Relaxed point defects in AgBi5Nb4O18 (Cm)

Each is one defect in a periodic cell, named by the atoms that it adds and removes. Nearby atoms may have rearranged, and its site needn't be the most stable one. Unless it was free, the lattice is the bulk crystal's, which may come from another functional.

One interstitial Ag atom (Ag5Bi20Nb16O72, charge +1), loosely relaxed in r2SCAN:
113
Lattice="11.0045 0 -0.003 5.3464 0 11.0926 2.829 -12.5317 -5.5478" pbc="T T T"
O 6.736 -10.845 -4.164
O 12.238 -10.836 -4.153
O 8.804 -12.506 -3.207
Nb 8.287 -10.412 -2.881
Nb 13.796 -10.422 -2.881
O 2.448 -8.58 -2.851
O 7.925 -8.58 -2.89
Bi 5.434 -12.507 -2.6
Bi 5.714 -7.583 -2.512
Bi 11.239 -7.632 -2.439
O 4.529 -10.407 -1.93
O 10.039 -10.417 -1.941
O 12.642 -10.962 -1.449
O 7.164 -10.935 -1.434
O 4.227 -6.338 -1.269
O 6.984 -6.295 -1.277
O 9.753 -6.341 -1.243
O 12.498 -6.26 -1.242
O 5.96 -8.611 -0.308
O 11.483 -8.613 -0.3
O 8.701 -3.992 -0.285
O 3.218 -3.939 -0.288
Nb 5.482 -10.429 -0.067
Nb 10.972 -10.421 -0.078
Nb 8.247 -2.168 -0.085
Nb 2.704 -2.136 -0.118
Bi 13.734 -7.542 0.245
Bi 11.005 -5.113 0.186
Bi 8.119 -7.57 0.26
Bi 5.401 -4.998 0.27
O 9.389 -10.212 0.899
O 14.898 -10.194 0.907
O 6.655 -2.336 0.889
O 12.147 -2.346 0.898
O 3.869 -1.501 1.308
O 6.665 -10.86 1.39
O 12.172 -10.834 1.387
O 9.428 -1.744 1.387
O 9.707 -6.396 1.454
O 4.121 -6.295 1.495
O 6.865 -6.254 1.483
O 12.406 -6.308 1.493
O 4.877 -3.8 2.271
O 11.447 -0.015 2.397
Nb 5.409 -1.903 2.543
O 7.882 -8.591 2.591
Nb 13.737 -10.452 2.658
Nb 8.216 -10.43 2.669
O 13.434 -8.59 2.665
O 10.728 -4.001 2.662
Nb 10.988 -2.123 2.655
Bi 10.931 -12.519 2.921
Bi 8.707 -5.123 2.917
Bi 11.252 -7.658 3.04
Bi 13.892 -5.062 3.027
Bi 8.223 0 2.966
Bi 5.666 -7.542 3.072
O 9.968 -10.395 3.589
O 15.481 -10.429 3.608
O 7.159 -2.071 3.604
O 12.722 -2.127 3.609
Ag 6.265 -4.231 3.863
O 7.092 -10.919 4.121
O 12.568 -10.941 4.087
O 4.321 -1.631 4.073
O 9.817 -1.618 4.079
O 7.057 -6.307 4.219
O 9.776 -6.399 4.291
O 12.447 -6.29 4.282
O 15.199 -6.309 4.283
O 10.555 -12.512 5.117
O 11.433 -8.635 5.219
O 16.894 -8.6 5.239
O 8.692 -3.939 5.201
O 7.856 -0.01 5.177
O 13.346 -0.003 5.174
O 14.111 -3.967 5.301
Ag 13.705 -12.501 5.451
Nb 10.887 -10.436 5.467
Nb 16.399 -10.404 5.468
Nb 8.167 -2.156 5.461
Nb 13.642 -2.15 5.46
Ag 5.429 -0.028 5.508
Ag 10.919 -0.018 5.53
Bi 13.574 -7.562 5.783
Bi 8.065 -7.508 5.806
Bi 10.874 -5.069 5.8
Bi 5.184 -5 6.179
O 14.813 -10.159 6.45
O 9.313 -10.169 6.467
O 6.578 -2.421 6.452
O 12.06 -2.345 6.451
O 9.34 -1.707 6.926
O 14.854 -1.705 6.911
O 9.489 -6.26 7.03
O 12.229 -6.328 7.03
O 6.737 -6.306 7.105
O 14.925 -6.363 7.167
O 5.887 -0.036 7.94
O 11.398 -0.015 7.951
O 10.555 -3.981 8.196
O 16.019 -3.973 8.182
Nb 5.394 -2.058 8.203
Nb 10.894 -2.131 8.211
Bi 13.568 -0.011 8.498
Bi 8.354 -5.024 8.58
Bi 13.748 -5.04 8.684
O 7.13 -2.147 9.145
O 12.64 -2.154 9.156
O 9.735 -1.611 9.634
O 15.265 -1.654 9.662
O 13.289 -0.017 10.717
Ag 16.326 -0.007 11.078

One interstitial Nb atom (Ag4Bi20Nb17O72, charge +5), loosely relaxed in r2SCAN:
113
Lattice="11.0045 0 -0.003 5.3464 0 11.0926 2.829 -12.5317 -5.5478" pbc="T T T"
O 6.805 -10.791 -4.107
O 12.304 -10.766 -4.111
O 8.805 -12.508 -3.091
Nb 8.3 -10.327 -2.82
Nb 13.826 -10.315 -2.842
O 7.979 -8.51 -2.844
O 2.472 -8.519 -2.712
Bi 5.699 -7.579 -2.596
Bi 11.101 -12.487 -2.481
Bi 11.229 -7.573 -2.489
O 4.57 -10.403 -1.926
O 10.078 -10.387 -1.898
O 12.67 -10.969 -1.432
O 7.195 -10.873 -1.356
O 4.207 -6.307 -1.376
O 9.71 -6.343 -1.286
O 6.935 -6.246 -1.325
O 12.462 -6.198 -1.279
O 3.232 -3.93 -0.435
O 10.685 -12.526 -0.331
O 16.22 -12.496 -0.327
O 5.954 -8.555 -0.268
O 11.539 -8.568 -0.253
O 8.621 -4.015 -0.32
Bi 5.411 -4.861 -0.249
Nb 5.451 -10.365 -0.111
Nb 10.97 -10.357 -0.067
Nb 8.212 -2.22 -0.059
Ag 8.241 -12.479 0.03
Ag 13.785 -12.522 0.014
Nb 2.743 -2.156 -0.023
Ag 0.043 -0.02 0.012
Ag 5.519 0.001 0.011
Bi 10.894 -5.046 0.093
Bi 8.102 -7.435 0.32
Bi 13.688 -7.422 0.276
O 9.402 -10.151 0.936
O 14.905 -10.084 0.941
O 12.207 -2.485 0.989
O 6.659 -2.36 0.975
O 12.157 -10.878 1.406
O 4.201 -6.031 1.356
O 9.468 -1.899 1.433
O 9.651 -6.225 1.502
O 12.347 -6.174 1.499
O 6.844 -6.038 1.457
O 3.951 -1.809 1.451
O 6.503 -10.622 1.576
O 14.226 -12.523 2.432
O 11.497 -0.055 2.434
Nb 13.623 -10.457 2.635
Nb 8.359 -10.563 2.73
O 7.874 -8.635 2.675
O 13.375 -8.586 2.663
Nb 10.977 -1.98 2.69
Nb 5.539 -1.856 2.72
Bi 5.687 -8.793 2.795
Nb 5.414 -5.727 2.886
Bi 11.173 -7.559 3.005
Bi 8.667 -4.837 3.032
Bi 13.205 -4.595 3.036
O 11.017 -3.978 3.003
O 5.261 -3.891 2.957
Bi 2.697 -0.011 2.99
O 15.491 -10.452 3.591
O 12.806 -2.083 3.625
O 10.006 -10.402 3.675
O 7.257 -2.09 3.652
O 7.131 -10.965 4.133
O 12.583 -10.946 4.147
O 6.972 -6.02 4.138
O 9.839 -1.59 4.148
O 15.2 -6.341 4.181
O 4.364 -1.572 4.181
O 9.688 -6.308 4.28
O 12.378 -6.188 4.277
O 16.913 -8.726 4.989
O 16.131 -12.515 5.219
O 11.429 -8.587 5.234
O 13.984 -3.958 5.248
O 8.692 -3.924 5.262
Nb 10.942 -10.383 5.534
Nb 8.132 -2.142 5.511
Nb 13.645 -2.118 5.512
Nb 16.42 -10.518 5.566
Bi 8.035 -7.389 5.6
Bi 13.618 -7.483 5.719
Bi 10.835 -5.028 5.822
Bi 5.278 -4.845 6.072
O 9.351 -10.151 6.523
O 14.869 -10.14 6.526
O 6.563 -2.428 6.502
O 12.044 -2.304 6.499
O 6.722 -6.265 7.003
O 9.482 -6.301 6.994
O 12.255 -6.316 7.025
O 14.979 -6.273 7.046
O 14.85 -1.756 6.972
O 9.319 -1.712 7.003
O 5.858 -0.009 7.915
O 16.075 -3.993 8.185
Nb 10.895 -2.112 8.222
Nb 5.39 -2.088 8.275
O 10.593 -3.98 8.367
Bi 13.745 -5.06 8.534
Bi 8.262 -5.017 8.47
Bi 13.567 -0.045 8.501
Bi 8.189 -0.095 8.585
O 7.116 -2.082 9.203
O 12.626 -2.109 9.214
O 15.269 -1.666 9.729
O 9.747 -1.55 9.674
O 7.795 -0.02 10.812

One interstitial Bi atom (Ag4Bi21Nb16O72, charge +5), loosely relaxed in r2SCAN:
113
Lattice="11.0045 0 -0.003 5.3464 0 11.0926 2.829 -12.5317 -5.5478" pbc="T T T"
O 6.673 -10.75 -4.081
O 12.297 -10.459 -4.1
Bi 11.914 -12.523 -3.226
Nb 8.21 -10.265 -2.931
Nb 13.877 -10.175 -2.78
O 7.955 -8.464 -2.761
Bi 5.661 -7.468 -2.653
Bi 11.189 -7.466 -2.619
O 2.608 -8.389 -2.54
O 4.527 -10.489 -1.799
O 9.868 -10.515 -1.79
O 12.617 -10.893 -1.457
O 7.115 -10.932 -1.401
O 4.185 -6.312 -1.313
O 9.703 -6.342 -1.341
O 6.924 -6.225 -1.328
O 12.434 -6.172 -1.298
O 11.365 -8.544 -0.292
O 8.545 -4.11 -0.308
O 3.157 -3.962 -0.306
O 5.408 -12.53 -0.199
O 5.891 -8.523 -0.182
Nb 8.214 -2.32 -0.052
O 10.83 -12.529 -0.036
Nb 5.403 -10.293 -0.001
Nb 11.013 -10.342 -0.007
Nb 2.675 -2.179 -0.036
Ag 13.677 -12.53 0.103
Bi 13.668 -7.478 0.089
Bi 10.91 -5.108 0.127
Bi 5.416 -5.035 0.091
Ag 5.54 -0.002 0.056
Bi 8.137 -7.492 0.155
O 9.37 -10.289 0.973
O 14.879 -10.157 1.034
O 12.143 -2.463 1.042
O 6.615 -2.423 1.003
O 6.713 -10.841 1.442
O 4.079 -6.264 1.428
O 6.849 -6.225 1.444
O 12.181 -10.679 1.48
O 9.599 -6.296 1.454
O 12.353 -6.281 1.45
O 9.463 -2.068 1.453
O 3.841 -1.775 1.469
O 5.698 -0.002 2.276
O 11.217 0.001 2.315
O 8.599 -12.529 2.546
Nb 5.38 -2.265 2.616
O 7.893 -8.47 2.704
Nb 13.663 -10.39 2.799
Nb 8.207 -10.28 2.79
O 5.119 -4.066 2.778
Nb 11.042 -2.35 2.77
O 13.403 -8.55 2.941
Bi 5.578 -7.457 2.914
Bi 8.36 -5.063 2.925
Bi 13.833 -5.061 2.89
Bi 11.145 -7.562 2.966
O 10.781 -4.137 3.009
Bi 2.827 0.001 3.093
Bi 16.315 -12.53 3.163
O 15.447 -10.451 3.731
O 9.952 -10.387 3.658
O 12.7 -2.035 3.746
O 7.035 -2.02 3.76
Ag 6.85 -0.001 3.878
O 4.284 -1.6 4.149
O 9.785 -1.639 4.1
O 12.534 -10.952 4.23
O 7.062 -10.745 4.241
O 15.097 -6.301 4.215
O 6.872 -6.185 4.207
O 12.36 -6.217 4.232
O 9.603 -6.356 4.25
O 11.332 -8.568 5.234
O 16.71 -8.412 5.24
O 8.535 -3.986 5.271
Ag 8.183 -12.528 5.448
O 14.06 -4.007 5.362
Nb 10.853 -10.35 5.506
Nb 16.389 -10.202 5.49
Nb 8.187 -2.186 5.543
Nb 13.573 -2.237 5.543
Bi 13.594 -7.49 5.634
Bi 10.839 -5.05 5.639
Bi 8.082 -7.418 5.675
Bi 5.308 -5.036 5.704
Bi 4.981 -0.006 5.961
O 14.794 -10.113 6.55
O 6.534 -2.226 6.518
O 9.316 -10.067 6.589
O 12.042 -2.372 6.578
O 9.525 -6.25 6.998
O 12.256 -6.266 6.975
O 15.025 -6.302 6.987
O 6.771 -6.229 7.001
O 9.345 -1.848 7.036
O 14.882 -1.688 6.989
O 11.364 0.001 8.069
O 16.07 -4.058 8.249
Nb 5.379 -2.249 8.339
Nb 10.836 -2.138 8.35
Bi 13.754 -5.068 8.461
Bi 8.317 -4.967 8.511
O 10.573 -3.979 8.486
Bi 8.02 0.001 8.563
O 7.125 -2.144 9.206
O 12.62 -2.08 9.276
O 15.242 -1.781 9.787
O 9.709 -1.58 9.783
O 7.691 0 10.761
O 13.406 -0.004 10.988

One interstitial Bi atom (Ag4Bi21Nb16O72, charge +3), loosely relaxed in r2SCAN:
113
Lattice="11.0045 0 -0.003 5.3464 0 11.0926 2.829 -12.5317 -5.5478" pbc="T T T"
O 9.583 -10.518 -4.559
O 6.874 -10.916 -4.246
O 12.326 -10.894 -4.16
O 8.02 -8.567 -2.853
Nb 8.294 -10.386 -2.843
Nb 13.798 -10.441 -2.812
O 2.44 -8.608 -2.816
Bi 5.746 -7.469 -2.502
Bi 11.253 -7.526 -2.496
O 4.564 -10.466 -1.933
O 10.038 -10.462 -1.92
O 12.626 -10.973 -1.409
O 7.164 -10.935 -1.413
O 4.254 -6.33 -1.257
O 9.754 -6.328 -1.211
O 12.506 -6.258 -1.239
O 7.021 -6.218 -1.223
O 5.955 -8.605 -0.297
O 11.445 -8.624 -0.285
O 3.207 -4.016 -0.208
O 8.679 -4.019 -0.161
Nb 5.545 -10.413 -0.116
Nb 10.949 -10.413 -0.089
Nb 2.704 -2.222 -0.069
Nb 8.304 -2.185 -0.055
Ag 0.063 -0.076 0.018
Bi 5.494 -0.164 0.149
Bi 8.202 -7.496 0.236
Bi 13.696 -7.529 0.239
Bi 10.958 -5.061 0.296
Bi 5.431 -5.047 0.28
O 14.875 -10.264 0.813
O 9.367 -10.212 0.941
O 6.6 -2.194 0.855
O 12.169 -2.393 0.965
O 12.137 -10.969 1.34
O 4.003 -1.654 1.346
O 6.639 -10.861 1.417
O 9.42 -1.739 1.429
O 4.116 -6.315 1.51
O 6.865 -6.296 1.529
O 9.625 -6.317 1.534
O 12.39 -6.293 1.514
O 5.94 -0.088 2.432
Nb 13.757 -10.543 2.452
O 11.459 -0.06 2.457
Nb 8.222 -10.445 2.647
O 13.374 -8.702 2.6
O 5.172 -4.027 2.568
O 7.851 -8.623 2.749
O 10.626 -4.006 2.66
Nb 10.965 -2.159 2.728
Nb 5.488 -2.192 2.757
Bi 5.66 -7.53 3.034
Bi 8.419 -5.033 3.03
Bi 13.913 -4.971 2.973
Bi 2.604 -0.072 2.982
Bi 8.16 -0.034 2.983
Bi 11.163 -7.522 3.067
O 9.941 -10.462 3.636
O 15.455 -10.507 3.572
O 7.227 -2.209 3.62
O 12.729 -2.192 3.631
O 12.579 -11.12 3.998
O 7.06 -11.002 4.141
O 12.387 -6.109 4.249
O 4.339 -1.747 4.171
O 9.815 -1.691 4.167
O 9.636 -6.343 4.311
O 6.904 -6.239 4.314
O 15.199 -6.231 4.286
Ag 13.73 -9.434 5.036
O 11.365 -8.659 5.21
O 7.795 -0.064 5.165
O 13.384 -0.079 5.19
O 16.83 -8.629 5.303
O 8.573 -3.991 5.3
O 14.124 -4.021 5.252
Nb 16.568 -10.457 5.439
Nb 10.832 -10.45 5.456
Nb 8.139 -2.158 5.522
Nb 13.654 -2.222 5.498
Ag 10.954 -0.086 5.497
Ag 5.394 -0.067 5.57
Bi 8.124 -7.502 5.785
Bi 13.639 -7.029 5.846
Bi 5.465 -4.97 5.777
Bi 10.739 -4.929 5.833
O 9.334 -10.207 6.514
O 12.037 -2.461 6.453
O 6.545 -2.385 6.512
O 14.818 -1.828 6.996
O 9.318 -1.731 6.974
O 6.794 -6.262 7.054
O 9.509 -6.294 7.06
O 15.108 -6.096 7.107
O 12.248 -6.049 7.146
O 11.432 -0.116 7.935
O 5.854 -0.049 8.002
O 10.485 -4.008 8.141
Nb 10.937 -2.185 8.204
Nb 5.396 -2.141 8.259
O 16.136 -3.981 8.371
Bi 8.084 -0.046 8.501
Bi 13.611 -0.049 8.474
Bi 8.309 -5.033 8.588
Bi 13.876 -4.912 8.706
O 12.633 -2.261 9.181
O 7.165 -2.163 9.212
O 9.813 -1.676 9.714
O 15.227 -1.656 9.723
O 13.176 -0.083 10.691
O 7.833 -0.038 10.754

One interstitial Bi atom (Ag4Bi21Nb16O72, charge +4, atomic moments summing to 0.9 μB), loosely relaxed in r2SCAN:
113
Lattice="11.0045 0 -0.003 5.3464 0 11.0926 2.829 -12.5317 -5.5478" pbc="T T T"
Ag 8.37 -12.53 -5.517
O 12.246 -10.493 -4.075
O 6.63 -10.617 -4.043
O 8.245 -12.53 -3.26
O 13.964 -12.53 -3.258
Nb 8.283 -10.203 -2.918
Nb 13.899 -10.231 -2.806
O 7.961 -8.409 -2.812
Bi 5.659 -7.471 -2.65
O 2.581 -8.44 -2.568
Bi 11.201 -7.505 -2.587
Bi 5.926 -12.53 -2.521
O 4.542 -10.485 -1.816
O 9.922 -10.331 -1.829
Ag 9.532 -12.529 -1.658
O 7.158 -10.877 -1.39
O 12.628 -10.927 -1.449
O 4.184 -6.323 -1.315
O 9.71 -6.348 -1.324
O 6.92 -6.231 -1.318
O 12.437 -6.191 -1.289
O 8.537 -4.095 -0.292
O 3.128 -3.98 -0.331
O 5.49 -12.53 -0.217
O 11.425 -8.563 -0.24
O 5.899 -8.533 -0.165
Nb 8.222 -2.295 -0.057
O 10.828 -12.53 -0.037
Nb 11.006 -10.376 -0.029
Nb 5.404 -10.31 -0.024
Nb 2.689 -2.185 -0.027
Bi 13.65 -7.502 0.107
Bi 10.906 -5.103 0.138
Bi 5.402 -5.046 0.101
Bi 8.126 -7.491 0.198
Bi 7.818 -12.53 0.454
O 9.364 -10.308 0.961
O 14.877 -10.188 1.014
O 6.589 -2.37 0.972
O 12.102 -2.441 0.999
O 4.073 -6.274 1.438
O 6.712 -10.832 1.454
O 12.174 -10.701 1.489
O 9.594 -6.275 1.47
O 12.353 -6.271 1.453
O 6.84 -6.214 1.453
O 9.417 -2.036 1.474
O 3.801 -1.912 1.506
O 14.18 -12.529 2.522
Bi 9.021 0.001 2.456
O 8.601 -12.53 2.569
Nb 5.455 -2.325 2.63
O 7.915 -8.457 2.671
O 5.133 -4.12 2.738
Nb 11.071 -2.298 2.743
Nb 13.654 -10.386 2.786
Nb 8.214 -10.272 2.791
O 13.401 -8.541 2.898
Bi 5.576 -7.446 2.935
Bi 13.836 -5.057 2.895
Bi 11.137 -7.554 2.974
Bi 8.372 -5.023 2.961
O 10.758 -4.088 2.981
Bi 16.294 -12.529 3.14
O 9.957 -10.39 3.645
O 15.446 -10.445 3.711
O 7.094 -2.196 3.719
O 12.718 -2.042 3.729
O 9.799 -1.6 4.099
O 12.541 -10.924 4.242
O 7.075 -10.717 4.248
O 15.096 -6.298 4.227
O 6.881 -6.181 4.224
O 12.36 -6.207 4.23
O 4.33 -1.65 4.159
O 9.609 -6.338 4.259
O 11.305 -8.549 5.215
O 16.714 -8.433 5.252
O 8.596 -3.965 5.307
Ag 8.18 -12.53 5.443
O 16.231 -12.529 5.4
O 14.074 -3.996 5.378
Nb 10.865 -10.344 5.517
Nb 16.397 -10.234 5.488
Nb 8.177 -2.152 5.519
Nb 13.58 -2.219 5.52
Bi 13.577 -7.483 5.648
Ag 10.893 0.001 5.644
Bi 8.077 -7.426 5.687
Bi 5.297 -5.038 5.744
Bi 10.821 -5.027 5.654
O 14.765 -10.158 6.517
O 9.274 -10.088 6.547
O 6.535 -2.221 6.509
O 12.048 -2.34 6.562
O 6.764 -6.254 7.017
O 9.524 -6.257 7.001
O 12.248 -6.255 6.983
O 15.015 -6.314 6.997
O 9.345 -1.829 7.038
O 14.887 -1.696 6.999
O 16.09 -4.071 8.219
Nb 5.384 -2.256 8.339
Nb 10.826 -2.142 8.335
Bi 13.751 -5.083 8.48
Bi 8.308 -4.974 8.523
O 10.571 -3.987 8.451
Bi 8.027 0.001 8.565
O 7.126 -2.138 9.193
O 12.618 -2.082 9.259
O 15.25 -1.811 9.794
O 9.712 -1.605 9.79
O 7.724 0.001 10.786

O in place of one Ag atom (Ag3Bi20Nb16O73, charge +1), loosely relaxed in r2SCAN:
112
Lattice="11.0045 0 -0.003 5.3464 0 11.0926 2.829 -12.5317 -5.5478" pbc="T T T"
O 6.74 -10.795 -4.173
O 12.274 -10.737 -4.154
Nb 8.336 -10.393 -2.917
Nb 13.807 -10.312 -2.897
O 7.99 -8.551 -2.889
O 2.473 -8.508 -2.721
Bi 5.778 -7.55 -2.516
Bi 11.242 -7.53 -2.517
O 4.509 -10.516 -1.937
O 10.059 -10.394 -1.937
O 12.69 -11.005 -1.494
O 7.147 -10.939 -1.483
O 4.268 -6.33 -1.294
O 9.756 -6.331 -1.281
O 7.006 -6.238 -1.261
O 12.486 -6.218 -1.263
O 5.95 -8.616 -0.34
O 11.533 -8.631 -0.298
O 3.24 -4.034 -0.291
O 8.7 -3.956 -0.343
Nb 5.445 -10.425 -0.071
Nb 10.972 -10.418 -0.088
Nb 2.702 -2.282 -0.057
Nb 8.271 -2.137 -0.079
Ag 5.493 0.001 0.003
O 2.116 -0.001 0.126
Bi 13.686 -7.519 0.231
Bi 5.447 -5.075 0.227
Bi 10.937 -5.067 0.176
Bi 8.163 -7.544 0.29
O 0.685 -0.002 0.458
O 9.425 -10.157 0.918
O 14.865 -10.203 0.918
O 6.661 -2.35 0.908
O 12.169 -2.633 0.964
O 12.1 -10.97 1.428
O 6.664 -10.826 1.374
O 9.445 -1.797 1.394
O 3.911 -1.738 1.375
O 4.118 -6.289 1.497
O 6.864 -6.275 1.499
O 9.611 -6.27 1.496
O 12.358 -6.259 1.468
O 11.586 -0.003 1.902
O 5.951 0.001 2.405
O 7.901 -8.589 2.618
O 13.322 -8.614 2.598
Nb 5.506 -2.138 2.631
Nb 8.193 -10.457 2.689
Nb 13.684 -10.456 2.698
O 5.162 -3.979 2.665
Nb 10.979 -2.22 2.651
O 10.65 -4.024 2.827
Bi 8.177 0 2.926
Bi 5.657 -7.523 3.049
Bi 11.182 -7.482 2.978
Bi 8.414 -5.004 3.033
Bi 13.957 -4.981 3.031
Bi 2.896 0 2.95
O 15.406 -10.408 3.627
O 7.231 -2.137 3.61
O 12.685 -2.015 3.608
O 9.917 -10.461 3.708
O 12.5 -10.964 4.148
O 7.017 -10.91 4.078
O 4.318 -1.591 4.065
O 9.86 -1.53 4.055
O 9.659 -6.314 4.285
O 15.182 -6.295 4.285
O 6.928 -6.2 4.267
O 12.444 -6.202 4.251
O 7.828 0 5.126
O 16.878 -8.575 5.201
O 14.125 -3.914 5.204
O 13.404 0.001 5.195
O 11.419 -8.499 5.255
O 8.7 -3.903 5.251
Nb 16.447 -10.394 5.466
Nb 10.877 -10.25 5.488
Nb 8.143 -2.114 5.46
Nb 13.621 -2.105 5.474
Ag 5.415 -0.001 5.507
Ag 10.962 -0.002 5.511
Bi 8.106 -7.463 5.726
Bi 13.623 -7.458 5.773
Bi 5.334 -4.989 5.835
Bi 10.855 -5.013 5.778
O 14.839 -10.179 6.454
O 9.34 -9.9 6.511
O 6.594 -2.374 6.466
O 12.035 -2.329 6.467
O 14.839 -1.704 6.92
O 6.78 -6.261 7.044
O 9.528 -6.272 7.016
O 15.039 -6.255 7.045
O 12.293 -6.242 7.041
O 9.271 -1.564 6.976
O 5.919 0.001 7.873
O 11.355 0 7.976
O 10.493 -3.918 8.151
O 16.077 -3.942 8.166
Nb 5.363 -2.075 8.236
Nb 10.855 -2.076 8.246
Bi 8.108 -0.001 8.43
Bi 8.353 -5.05 8.526
Bi 13.559 0 8.533
Bi 13.83 -5.006 8.593
O 12.577 -2.122 9.174
O 7.089 -2.071 9.254
O 15.193 -1.621 9.624
O 9.67 -1.567 9.696
O 13.265 0.001 10.743

O in place of one Ag atom (Ag3Bi20Nb16O73, charge -1), loosely relaxed in r2SCAN:
112
Lattice="11.0045 0 -0.003 5.3464 0 11.0926 2.829 -12.5317 -5.5478" pbc="T T T"
O 4.645 -12.525 -5.135
O 6.678 -10.801 -4.135
O 12.211 -10.848 -4.141
O 14.255 -12.529 -3.067
O 7.968 -8.567 -2.968
Nb 8.282 -10.435 -2.909
Nb 13.774 -10.422 -2.909
O 2.388 -8.565 -2.847
Bi 5.737 -7.543 -2.476
Bi 11.257 -7.535 -2.494
O 4.533 -10.392 -1.963
O 10.026 -10.395 -1.931
O 7.184 -10.871 -1.43
O 12.63 -10.907 -1.436
O 4.259 -6.29 -1.266
O 7.01 -6.228 -1.256
O 12.489 -6.205 -1.259
O 9.74 -6.309 -1.249
O 16.197 -12.529 -0.37
O 5.965 -8.593 -0.317
O 11.461 -8.558 -0.281
O 3.147 -3.96 -0.262
O 8.707 -3.934 -0.301
Nb 5.463 -10.422 -0.115
Nb 10.967 -10.37 -0.095
Nb 2.639 -2.17 -0.053
Nb 8.244 -2.113 -0.081
Bi 8.151 -7.517 0.273
Bi 13.667 -7.52 0.294
Bi 5.398 -5.008 0.302
Bi 10.921 -5.018 0.265
O 9.416 -10.169 0.94
O 14.894 -10.191 0.867
O 12.074 -2.585 0.93
O 6.633 -2.331 0.883
O 6.662 -10.818 1.38
O 12.147 -10.848 1.385
O 3.849 -1.729 1.414
O 9.383 -1.689 1.408
O 4.088 -6.27 1.512
O 6.834 -6.271 1.5
O 9.595 -6.283 1.519
O 12.333 -6.25 1.506
O 8.696 -12.53 2.311
O 14.165 -12.53 2.439
O 5.956 0 2.386
O 13.404 -8.531 2.502
O 5.139 -3.965 2.584
Nb 5.454 -2.098 2.639
Nb 10.945 -2.112 2.641
Nb 8.158 -10.447 2.686
Nb 13.713 -10.399 2.669
O 7.901 -8.583 2.666
O 10.565 -3.964 2.711
Bi 2.598 0 2.841
Bi 11.163 -7.514 3.039
Bi 8.162 0 2.976
Bi 5.66 -7.535 3.076
Bi 8.427 -4.999 3.057
Bi 13.911 -4.992 3.066
O 15.464 -10.388 3.583
O 7.197 -2.137 3.618
O 12.709 -2.135 3.583
O 9.932 -10.539 3.663
O 7.037 -10.921 4.107
O 12.624 -10.69 4.141
O 4.356 -1.66 4.118
O 9.801 -1.62 4.113
O 9.662 -6.328 4.289
O 15.184 -6.304 4.288
O 6.91 -6.222 4.3
O 12.434 -6.243 4.28
O 16.886 -8.599 5.246
O 14.139 -3.938 5.227
O 7.82 0 5.2
O 11.32 -8.572 5.283
O 8.629 -3.974 5.266
Nb 13.642 -2.11 5.43
Nb 10.813 -10.363 5.491
Nb 16.418 -10.421 5.464
Nb 8.138 -2.16 5.453
Ag 5.392 0 5.477
Ag 10.918 0 5.517
Bi 8.091 -7.519 5.818
Bi 13.571 -7.528 5.848
Bi 5.323 -5.02 5.817
Bi 10.838 -5.016 5.836
O 14.808 -10.199 6.427
O 12.068 -2.337 6.416
O 9.242 -9.941 6.475
O 6.588 -2.36 6.49
O 9.32 -1.686 6.933
O 14.838 -1.713 6.926
O 15.009 -6.262 7.044
O 9.504 -6.283 7.056
O 12.262 -6.263 7.056
O 6.765 -6.248 7.068
O 10.575 -4.001 8.054
O 16.076 -3.948 8.216
Nb 5.331 -2.085 8.235
Nb 10.883 -2.135 8.216
Bi 8.027 0.001 8.282
Bi 13.53 -0.003 8.486
Bi 8.334 -5.018 8.587
Bi 13.832 -4.999 8.617
O 12.635 -2.14 9.131
O 7.102 -1.992 9.213
O 9.794 -1.84 9.688
O 15.211 -1.609 9.653
O 8.348 -0.001 10.595
O 13.219 0 10.688
Ag 10.829 -0.001 11.021
